Relaxed structures: amorphous Ge6As5Se89

A learned potential made each cell by melting and quenching, and DFT then relaxed it at 0 K.

A cell of the glass, with its volume free (As4Ge6Se87), relaxed in r2SCAN+rVV10:
97
Lattice="14.2955 0 0 0 14.2955 0 0 0 14.2955" pbc="T T T"
Se 3.072 11.878 0.006
Se 2.369 5.273 0.149
Se 12.331 9.955 0.228
Ge 1.259 13.394 0.39
Se 4.183 1.08 0.542
Se 0.447 9.857 0.503
Se 7.683 11.172 0.61
Se 3.998 8.467 0.755
Se 7.808 2.574 0.945
Se 8.099 13.426 1.027
As 5.818 6.961 1.342
As 4.517 13.126 1.401
Se 13.963 2.766 1.51
Se 12.247 13.515 1.481
Se 12.536 4.628 1.73
Se 8.856 4.459 1.909
Se 11.642 11.17 2.002
Se 9.257 7.791 2.203
Se 4.882 5.124 2.716
Se 0.937 9.812 2.748
Se 0.85 13.447 2.749
Se 1.604 3.227 2.752
Se 10.761 3.936 3.146
Se 5.996 8.632 3.078
Se 1.592 7.595 3.265
Se 11.381 7.812 3.252
Se 3.122 13.058 3.432
Se 4.972 1.009 3.782
Se 7.027 2.39 3.764
Se 6.125 11.643 4.52
Se 12.245 0.295 4.731
Se 14.176 6.949 4.725
Se 8.322 0.661 4.793
Se 1.301 2.012 4.756
Se 7.122 7.464 4.773
Ge 5.355 5.878 4.937
Se 10.806 12.783 4.863
Se 10.782 9.041 5.194
Ge 6.237 13.909 5.285
Se 12.143 10.863 5.591
Se 4.311 11.137 5.972
Se 3.478 6.73 6.136
Se 0.886 3.723 6.313
Se 9.398 3.458 6.356
Se 5.963 4.144 6.449
Se 0.078 8.299 6.658
Se 12.574 1.439 6.808
Se 10.038 5.587 7.148
Se 1.171 12.438 7.515
Se 5.1 9.706 7.627
Se 5.65 13.72 7.612
Se 10.489 1.903 7.713
Ge 4.145 5.063 7.696
Se 8.528 11.059 7.692
Se 2.123 0.272 7.763
Se 2.442 3.407 8.026
Se 13.222 5.652 8.204
Se 0.958 7.042 8.425
Se 7.53 0.497 8.529
Se 6.985 7.139 8.473
Se 11.481 12.804 8.494
Se 11.594 8.883 8.733
Se 8.794 5.755 9.139
As 6.616 10.878 9.145
Ge 10.337 10.847 9.25
Ge 13.745 12.471 9.181
Se 13.346 3.763 9.468
Se 6.56 2.304 9.601
Se 4.679 5.761 9.917
Se 2.478 0.492 10.1
Se 6.929 8.72 10.243
Se 14.017 10.391 10.289
Se 13.998 0.062 10.648
Se 11.267 7.66 10.778
Se 4.487 13.788 10.888
Se 11.611 0.473 11
Se 3.06 4.246 10.995
Se 11.71 4.103 11.245
Se 3.379 9.632 11.245
Se 0.528 6.367 11.528
Se 5.825 1.275 11.643
Se 9.927 10.858 11.578
Se 1.601 11.162 11.563
As 8.344 12.688 11.643
Se 13.163 7.926 12.166
Se 12.248 2.219 12.492
Se 7.749 5.227 12.59
Se 8.391 3.02 12.882
Se 3.082 7.938 12.869
Se 6.575 11.579 12.858
Se 3.977 4.009 13.098
Se 9.855 6.268 13.132
Se 0.409 4.785 13.307
Se 9.531 13.783 13.486
Se 2.088 1.111 13.736
Se 13.347 13.339 13.739
Se 9.335 8.285 14.172

A cell of the glass, with its volume free (As6Ge6Se90), relaxed in r2SCAN+rVV10:
102
Lattice="14.6774 0 0 0 14.6774 0 0 0 14.6774" pbc="T T T"
Se 3.139 6.786 0.339
Se 2.377 3.042 0.362
Se 0.141 13.436 0.384
Se 8.005 9.152 0.859
As 3.977 8.949 1.083
Se 0.123 3.024 1.166
Se 4.903 5.496 1.192
Se 1.876 10.09 1.292
Se 4.857 0.716 1.431
Se 11.118 13.885 1.735
Se 12.24 11.874 2.024
Se 9.385 2.161 2.156
Se 8.503 10.926 2.308
Se 0.66 8.465 2.541
Se 11.204 8.195 2.557
Se 5.038 12.032 2.602
Se 2.846 0.636 2.78
Se 6.235 14.093 2.774
Se 11.442 3.13 2.915
Se 0.792 4.617 2.852
Se 8.457 5.305 2.894
Se 7.661 7.391 3.641
Ge 3.258 13.15 3.68
Se 2.343 7.447 3.792
Ge 10.137 9.936 3.814
Se 1.249 11.878 3.919
Se 13.698 14.659 4.01
Se 8.189 1.867 4.149
Ge 10.469 4.951 4.161
Se 11.719 11.633 4.332
Se 11.827 6.896 4.398
Se 13.989 4.435 4.606
Se 5.676 6.853 4.728
Se 9.335 0.104 5.281
As 0.198 13.239 5.603
Se 12.762 1.149 5.803
Se 3.893 13.458 5.944
Se 2.208 8.215 6.028
Se 9.37 9.302 6.017
Se 3.355 10.32 6.067
Se 7.698 13.333 6.094
Se 2.003 0.168 6.17
Se 14.486 2.69 6.201
Se 10.737 4.057 6.37
Se 5.314 1.633 6.66
Se 6.357 6.756 6.978
Se 12.895 9.905 7.242
Se 10.725 10.856 7.163
Se 5.359 10.115 7.299
Se 7.23 4.622 7.365
Se 1.875 4.742 7.646
Se 10.373 6.023 7.733
Ge 6.958 0.246 7.769
Se 5.386 3.388 8.191
Se 0.303 6.342 8.306
Se 1.303 11.929 8.341
Se 8.749 1.574 8.528
Se 1.851 8.115 9.067
Se 14.589 13.667 9.145
Se 12.763 8.639 9.232
Se 3.398 12.662 9.221
Se 13.701 2.682 9.299
Se 3.847 6.94 9.393
As 4.204 10.382 9.425
Se 2.733 1.448 9.583
Ge 1.329 3.407 9.553
As 10.722 4.877 9.84
Se 9.414 8.373 9.775
Se 7.308 7.384 9.939
Se 6.265 14.044 9.865
Se 12.755 12.49 10.018
Se 8.497 4.185 10.64
As 7.565 1.224 10.827
Se 6.14 10.798 10.764
Se 14.022 9.735 11
Se 10.775 6.935 11.129
Se 9.79 0.362 11.201
Se 13.103 2.842 11.573
Se 1.571 4.606 11.569
Se 4.329 7.24 11.69
Se 3.639 1.481 11.771
Se 0.446 7.808 11.825
As 6.345 8.574 11.799
Se 12.481 13.008 12.273
Se 2.719 12.934 12.352
Se 2.678 10.56 12.538
Se 14.426 1.286 12.7
Ge 1.775 2.574 12.794
Se 8.681 5.195 12.817
Se 6.64 0.284 13.346
Se 10.076 0.673 13.494
Se 9.269 9.473 13.543
Se 13.968 11.775 13.698
Se 4.635 10.24 13.819
Se 5.214 4.171 13.901
Se 7.325 12.884 13.875
Se 7.468 3.584 14.02
Se 12.179 6.785 14.096
Se 14.368 7.56 14.09
Se 11.484 9.13 14.061
Se 9.777 13.198 14.429
Se 2.508 13.659 14.544

A cell of the glass, with its volume free (As4Ge6Se87), relaxed in r2SCAN+rVV10:
97
Lattice="14.3515 0 0 0 14.3515 0 0 0 14.3515" pbc="T T T"
Ge 4.915 3.581 0.034
Se 10.587 12.964 0.012
Se 8.886 5.842 0.21
Se 1.915 13.41 0.478
Se 13.636 2.184 0.633
Se 8.727 11.679 0.709
Se 4.794 5.752 1.024
Se 2.241 9.855 1.268
Se 9.421 2.053 1.516
Se 5.676 1.972 1.628
Ge 0.436 0.414 1.756
Se 4.356 9.094 1.829
Se 1.322 5.035 1.879
Se 13.277 11.262 1.866
Se 7.539 3.223 2.345
Ge 9.703 6.373 2.409
Se 10.799 8.511 2.362
As 2.358 12.033 2.412
Se 4.681 12.648 2.38
Se 12.978 7.646 2.615
Se 7.317 8.615 2.704
Se 13.14 13.363 2.834
Se 3.488 5.337 2.906
Se 11.22 4.691 3.162
Se 1.71 1.614 3.386
Se 10.261 1.105 3.496
Se 0.436 3.59 3.49
Se 7.843 6.635 3.898
Se 7.473 10.628 4.017
Se 8.523 14.011 4.05
Se 12.513 6.25 4.43
Se 5.364 11.591 4.394
Se 1.481 7.638 4.685
Se 10.644 10.57 4.841
Se 5.097 1.099 5.11
Se 3.554 8.671 5.091
Se 14.271 10.712 5.254
Se 8.088 3.362 5.64
Ge 7.396 1.061 5.657
Se 12.876 1.42 5.735
Se 5.146 5.26 5.897
Se 11.083 12.562 5.973
Se 3.181 3.914 6.157
Se 2.226 13.362 6.177
Se 0.032 8.509 6.275
Se 10.129 9.126 6.642
As 7.78 8.61 6.749
As 4.551 13.762 6.731
Se 4.502 7.331 6.788
Se 0.391 2.208 6.928
Se 13.257 11.962 6.888
Se 11.086 2.241 7.105
Se 7.731 14.315 7.75
Se 1.162 0.204 7.893
Se 8.175 3.763 8.006
Se 9.769 5.484 8.097
Se 2.417 4.553 8.259
Se 7.099 10.347 8.344
Se 13.211 6.369 8.554
Se 4.027 0.732 8.686
Se 8.519 7.376 8.732
Se 6.348 1.403 8.991
Se 4.898 9.601 8.963
Se 11.91 1.813 9.272
Se 4.18 11.894 9.293
Se 12.602 8.48 9.407
Se 2.227 7.92 9.641
Se 5.506 5.856 9.663
Se 9.893 11.132 9.733
Se 4.093 3.963 9.787
Se 0.543 11.467 9.976
Se 14.09 5.148 10.338
Se 11.631 12.61 10.323
Se 10.504 0.364 10.428
Ge 0.34 9.113 10.405
Se 1.078 1.641 10.993
Se 2.639 11.85 11.016
Se 7.572 13.276 11.435
Se 12.369 4.183 11.59
Se 9.466 9.937 11.716
Se 5.21 6.825 11.773
As 3.331 8.387 11.817
Se 14.094 14.316 12.006
Se 3.108 1.379 12.086
Se 6.312 3.762 12.427
Se 0.217 8.886 12.808
Ge 7.944 11.379 12.841
Se 5.618 10.858 12.904
Se 7.955 2.193 13.003
Se 1.727 7.121 13.133
Se 6.723 0.215 13.245
Se 12.462 1.044 13.318
Se 10.646 6.896 13.418
Se 12.433 5.404 13.593
Se 2.685 2.985 13.827
Se 12.391 11.559 14.005
Se 5.518 8.843 14.102

A cell of the glass, with its volume free (As6Ge6Se90), relaxed in r2SCAN+rVV10:
102
Lattice="14.608 0 0 0 14.608 0 0 0 14.608" pbc="T T T"
Se 13.201 2.641 0.082
As 6.24 6.028 0.132
Se 8.37 7.262 0.353
Se 3.537 12.28 0.355
Se 7.103 3.771 0.517
Se 13.799 8.392 0.605
Se 1.214 14.495 0.716
Se 2.953 2.483 0.833
Se 1.872 6.951 0.899
Se 8.526 11.876 0.929
Ge 14.345 12.596 1.016
As 5.284 10.947 1.386
Ge 3.864 7.959 1.461
Se 12.08 13.215 1.512
As 11.158 5.221 1.632
Se 5.699 0.089 2.024
Se 7.978 1.053 2.214
Se 5.367 6.276 2.338
Se 9.206 6.441 2.369
Se 9.313 10.29 2.405
Se 2.452 3.712 2.764
Se 3.768 9.867 2.907
Se 0.611 11.356 2.878
Se 10.832 3.215 3.026
Se 7.339 9.136 3.132
Se 12.314 6.564 3.239
Se 14.227 5.165 3.26
Se 5.704 12.939 3.428
Se 9.079 14.037 3.407
Se 14.124 1.293 3.519
Se 13.13 10.695 3.747
Se 12.161 12.796 3.853
Ge 12.958 3.279 4.038
Se 2.762 0.13 4.082
Se 5.269 3.186 4.133
As 1.52 2.142 4.505
Se 7.566 3.486 4.554
Se 2.662 6.89 4.631
Se 7.227 9.346 5.452
As 8.329 0.163 5.593
Se 7.636 5.668 5.61
Se 4.483 6.207 5.98
Se 4.034 0.215 6.055
Se 10.334 1.373 6.124
Se 4.283 3.847 6.148
Se 1.239 8.075 6.06
Se 1.962 10.315 6.096
Se 5.751 11.082 6.238
Se 9.838 5.304 6.294
Se 12.907 3.341 6.454
Se 13.963 5.475 6.652
Se 8.862 12.684 6.695
Se 0.76 0.81 7.391
Ge 9.492 3.199 7.414
Se 3.923 10.198 7.397
Se 2.524 13.876 7.616
Se 13.288 11.908 7.908
Se 7.26 3.038 8.283
Se 1.532 2.746 8.432
Se 11.973 13.815 8.501
Se 7.924 9.624 8.777
Se 8.644 13.696 8.819
Se 11.593 8.627 8.926
Se 13.727 5.714 8.969
Se 6.357 14.186 9.015
Se 6.521 7.797 9.173
Se 11.495 6.253 9.316
Se 10.673 3.005 9.496
Se 4.54 4.841 9.534
Se 2.427 5.845 9.535
Se 14.106 11.278 9.994
Se 9.759 9.196 10.217
Se 5.366 12.344 10.187
Ge 8.453 3.018 10.341
Se 4.345 2.698 10.53
Se 0.663 13.279 10.476
Ge 13.16 14.415 10.506
Se 1.228 2.25 10.731
Se 13.479 2.151 10.79
Se 3.398 9.04 10.95
Se 5.632 8.403 11.286
Se 2.244 7.081 11.525
Se 10.917 11.781 11.472
Se 3.93 13.578 11.535
Se 8.051 1.136 11.734
Se 8.189 4.989 11.672
Se 8.613 12.136 11.903
Se 12.994 5.528 12.288
Se 11.928 13.691 12.44
Se 5.159 3.075 12.725
Se 9.752 1.914 13.174
Se 11.263 6.817 13.239
Se 8.075 10.604 13.535
Se 14.366 11.427 13.532
Se 14.549 0.999 13.653
Se 12.098 8.986 13.657
Se 4.838 13.805 13.717
As 9.077 4.163 13.754
Se 3.441 4.231 13.858
Se 14.217 4.687 14.13
Se 1.004 9.479 14.17
Se 5.113 9 14.343

A cell of the glass, with its volume free (As4Ge6Se87), relaxed in r2SCAN+rVV10:
97
Lattice="14.4512 0 0 0 14.4512 0 0 0 14.4512" pbc="T T T"
Se 5.117 4.41 0.063
Se 0.157 11.331 0.067
Se 3.781 6.29 0.512
Se 6.278 9.136 0.477
Se 12.959 0.368 0.703
Se 0.816 4.008 0.869
Se 8.24 4.283 0.935
Ge 11.837 5.081 0.91
Se 8.42 12.76 1.124
Se 4.022 12.238 1.161
Se 9.621 10.733 1.299
Se 11.777 12.88 1.453
Se 10.261 3.506 1.843
Se 8.17 6.455 1.863
Se 1.158 8.314 2.159
Se 13.575 11.605 2.219
Se 4.713 8.98 2.289
Se 13.287 8.197 2.447
Se 12.752 5.95 2.944
Se 4.988 11.167 3.034
Se 0.863 0.193 3.124
Se 8.48 9.642 3.051
Se 5.846 0.14 3.172
Se 5.428 4.175 3.35
Ge 7.296 5.557 3.881
Se 12.49 2.45 4.196
Se 1.921 4.903 4.254
Se 4.144 1.359 4.353
Se 2.008 8.542 4.354
Se 13.441 0.358 4.544
Se 7.594 0.866 4.524
Se 10.225 9.728 4.669
Se 2.089 10.862 4.703
Se 8.949 4.083 4.783
Se 2.505 14.209 4.774
Se 4.056 5.246 5.085
Se 10.289 7.449 5.206
Se 10.261 13.458 5.341
Se 6.68 7.32 5.394
Se 14.401 11.453 5.51
Se 1.151 3.312 5.915
Se 13.373 3.796 5.989
Se 8.018 13.76 6.227
Se 7.619 3.583 6.685
Se 8.57 7.246 6.783
Se 11.379 12.167 6.909
Se 12.78 8.8 7.225
Se 4.652 12.591 7.165
Se 14.01 6.824 7.475
Se 5.228 0.292 7.716
Se 14.285 10.557 7.709
Se 11.977 1.182 7.808
Se 2.849 6.014 7.851
Se 2.689 8.447 7.941
As 9.446 3.93 8.189
Se 1.354 13.854 8.272
Se 4.82 9.014 8.705
Se 9.138 10.534 8.729
Se 2.843 12.077 8.669
Se 4.986 5.65 8.755
As 12.025 13.474 8.889
Se 9.202 1.806 9.266
Se 8.212 5.343 9.742
Se 13.674 6.214 9.726
Se 12.483 2.257 9.861
Se 6.189 14.425 9.905
Se 0.372 2.527 9.98
Se 10.842 9.548 10.035
Se 6.985 2.125 10.155
Se 7.274 10.351 10.274
Se 10.044 13.23 10.334
Se 4.961 7.318 10.401
Ge 1.107 0.296 10.466
As 1.082 7.436 10.789
Se 14.171 9.452 10.793
Se 13.888 13.382 11.52
Se 2.735 4.203 11.844
Se 1.335 10.909 11.784
Se 3.037 0.137 11.853
Se 8.122 8.912 11.898
Se 4.624 10.913 11.91
As 8.967 5.232 12.031
Se 11.082 6.416 12.004
Se 5.043 4.616 12.156
Se 10.124 10.142 12.176
Se 10.442 3.378 12.435
Se 10.761 14.255 12.375
Se 2.981 9.354 12.603
Se 9.251 1.398 13.075
Se 0.378 7.109 13.101
Se 7.463 12.572 13.451
Se 1.892 0.77 13.808
Ge 1.911 5.422 13.763
Ge 0.086 13.629 13.821
Se 13.316 3.707 14.058
Ge 5.563 11.258 14.069
Se 10.929 7.011 14.253

A cell of the glass, with its volume free (As6Ge6Se90), relaxed in r2SCAN+rVV10:
102
Lattice="14.607 0 0 0 14.607 0 0 0 14.607" pbc="T T T"
Ge 0.191 1.022 0.191
Ge 3.475 5.732 0.42
Se 4.741 2.274 0.526
Se 12.584 5.868 0.5
As 7.356 11.234 0.517
Se 7.437 0.22 0.836
Se 3.307 10.616 1.148
Se 8.872 13.054 1.114
Se 5.346 4.43 1.172
Se 11.251 7.555 1.449
Se 2.738 14.11 1.396
Se 9.089 6.62 1.474
Se 14.097 9.401 1.595
Se 10.97 2.735 1.72
Se 1.238 2.68 1.809
Se 12.553 11.145 1.801
Se 13.162 0.08 1.866
Se 14.383 12.672 1.89
Se 12.794 4.213 2.128
As 4.446 12.606 2.221
Se 2.219 6.528 2.251
As 3.269 1.63 2.411
Se 7.123 9.974 2.547
Se 9.489 10.203 3.007
Se 6.474 0.465 3.104
Se 4.081 7.166 3.51
Se 0.72 9.625 3.603
Se 9.858 2.566 3.768
Se 7.919 3.878 3.781
Se 3.213 12.704 4.306
Se 7.383 13.299 4.275
Se 11.105 13.483 4.386
Se 8.701 5.99 4.51
Se 0.2 7.627 4.692
Se 0.093 0.086 4.755
Se 4.628 5.258 4.773
Se 10.052 9.014 4.889
Se 13.012 1.643 5.368
Se 1.968 3.116 5.498
Se 9.198 14.237 5.48
Se 13.163 5.173 5.88
Se 4.452 11.572 5.933
Se 3.037 9.586 5.952
Se 11.938 11.956 6.033
Ge 14.393 3.229 6.461
Se 3.021 5.043 6.46
Se 10.04 10.724 6.548
Se 6.21 7.574 6.642
Se 13.644 8.604 6.572
Se 1.386 14.283 6.678
Se 6.314 0.588 6.848
Se 8.066 6.099 6.773
Se 6.985 9.597 7.565
Se 0.531 12.262 7.556
Se 9.119 2.452 7.703
As 13.134 6.633 7.827
Se 5.349 2.504 7.867
Se 3.294 8.547 7.991
Se 10.686 4.162 8.278
Se 6.558 13.474 8.472
Se 14.483 2.557 8.733
Se 2.28 2.356 8.797
Se 0.743 6.191 8.752
Se 8.82 13.29 9.011
Ge 7.276 2.969 9.153
Se 10.212 8.529 9.184
Se 12.296 9.741 9.198
Se 12.121 13.768 9.345
Se 1.536 9.218 9.475
Se 5.982 9.755 9.721
Se 14.301 12.757 9.675
Se 7.371 5.216 9.887
Se 2.376 11.325 10.068
Ge 9.732 5.003 10.292
As 9.432 0.667 10.407
Se 3.697 6.09 10.555
Se 0.109 5.327 10.856
Se 7.275 1.458 11.021
Se 2.776 2.696 11.027
Se 10.678 7.055 10.967
Se 13.23 9.412 11.321
Se 7.346 8.946 11.389
Se 5.16 12.799 11.44
Se 13.351 1.898 11.64
Ge 12.251 14.392 11.662
Se 8.868 10.735 11.958
Se 3.777 10.801 12.004
Se 2.294 0.63 12.11
As 1.813 6.54 12.081
Se 10.245 3.733 12.243
Se 5.367 6.219 12.268
Se 10.054 14.287 12.543
Se 12.435 10.938 12.918
Se 13.715 12.929 12.875
Se 4.349 14.38 12.89
Se 8.237 4.175 13.389
Se 1.882 4.685 13.634
Se 2.274 11.367 13.839
Se 13.225 2.696 13.861
Se 8.316 6.453 13.875
Se 4.439 7.627 13.917
Se 9.127 9.91 14.113
